Relaxed point defects in Hg2CdTe2S (Cmc21)

Each is one defect in a periodic cell, named by the atoms that it adds and removes. Nearby atoms may have rearranged, and its site needn't be the most stable one. Unless it was free, the lattice is the bulk crystal's, which may come from another functional.

One interstitial Pd atom (Cd12Hg24PdS12Te24), relaxed in r2SCAN+rVV10 with the lattice free:
73
Lattice="-13.3983 -0.0022 0.0036 -0.0041 -0.0337 14.6316 20.0926 11.412 21.9155" pbc="T T T"
S -6.683 1.225 4.45
Te 2.257 1.338 4.416
Te -2.074 1.323 4.553
Cd -6.691 1.052 6.975
Hg 2.14 1.417 7.214
Hg -2.097 1.231 7.448
S -0.002 2.543 8.138
Te -4.525 2.44 8.16
Te -8.831 2.486 8.15
Cd 0.077 2.722 10.669
Hg -4.543 2.327 11.004
Hg -8.709 2.473 11.014
S -6.679 1.087 11.705
Te 4.51 5.166 11.746
Te -2.067 1.234 11.758
Te 2.242 1.308 11.799
S -0.008 4.998 11.797
Te 8.825 5.034 11.812
Cd -6.593 0.998 14.229
Cd -0.008 4.865 14.332
Hg 4.712 5.151 14.541
Hg -1.98 1.091 14.6
Hg 2.191 1.441 14.626
Hg 8.882 5.09 14.659
Te -4.422 2.374 15.397
Te -8.736 2.456 15.421
S -0.003 2.555 15.412
S 6.779 6.373 15.44
Te 2.248 6.138 15.535
Te -2.139 6.308 15.493
Pd 2.67 8.435 16.975
Cd 0.059 2.699 17.941
Cd 6.626 6.5 17.974
Hg -4.508 2.28 18.204
Hg -8.706 2.571 18.265
Hg -2.319 6.22 18.331
Hg 1.589 6.611 18.558
Te 4.328 5.233 19
S -0.129 4.958 19.147
Te 8.746 4.982 19.115
S 6.802 8.784 19.082
Te 11.376 8.916 19.058
Te 15.732 9.26 19.493
Cd 6.596 8.68 21.614
Cd -0.024 4.794 21.688
Hg 4.969 4.989 21.667
Hg 8.932 5.09 21.941
Hg 11.074 9.005 21.854
Hg 14.932 8.519 22.302
S 6.808 6.389 22.718
Te 4.321 9.911 22.727
Te 2.314 5.99 22.757
Te -2.119 6.325 22.789
Te 8.734 10.167 22.753
S 13.236 10.232 22.782
Cd 6.709 6.481 25.247
Cd 13.366 10.324 25.336
Hg 4.885 10.164 25.43
Hg -2.177 6.132 25.62
Hg 2.006 6.281 25.569
Hg 8.889 10.023 25.583
Te 15.657 8.964 26.304
S 6.78 8.752 26.395
Te 11.25 8.838 26.453
Cd 6.668 8.601 28.93
Hg 15.081 8.621 28.97
Hg 11.066 8.97 29.284
Te 4.362 9.905 29.919
S 13.275 10.167 29.958
Te 8.72 10.159 30.103
Cd 13.67 10.186 32.451
Hg 4.83 10.01 32.684
Hg 8.931 10.005 32.94
